Relaxed structures from a DFT study of the gas-phase abstraction Rh(C2H4)2(acac) + OH → Rh(CH3C(O)CHC(CH2)O)(C2H4)2 + H2O; acac: acetylacetonate

They can include metastable forms and fragments. Learned potentials proposed many of the starting structures.

The reactants' complex (9 C, 16 H, 3 O and 1 Rh atoms, doublet), relaxed in ωB97X-D3(BJ):
29
pbc="F F F"
Rh -0.523 -0.613 -0.615
C 0.287 -1.83 -2.192
H 1.339 -1.538 -2.192
H -0.258 -1.629 -3.116
C -0.224 -2.672 -1.218
H -1.174 -3.19 -1.37
H 0.43 -3.08 -0.441
C -2.627 -0.999 -0.653
H -3.017 -0.544 0.262
H -2.855 -2.058 -0.793
C -2.271 -0.191 -1.734
H -2.398 0.893 -1.678
H -2.191 -0.602 -2.743
C -0.788 2.729 2.074
H -1.641 2.401 2.688
H -0.053 3.235 2.712
H -1.177 3.439 1.328
C -0.208 1.531 1.358
O -1.043 0.923 0.606
C 1.133 1.19 1.572
H 1.706 1.842 2.231
C 1.798 0.053 1.067
C 3.242 -0.174 1.443
H 3.856 -0.032 0.539
H 3.376 -1.215 1.772
H 3.591 0.513 2.225
O 1.298 -0.835 0.314
O 0.411 0.81 -1.841
H -0.016 1.643 -1.604
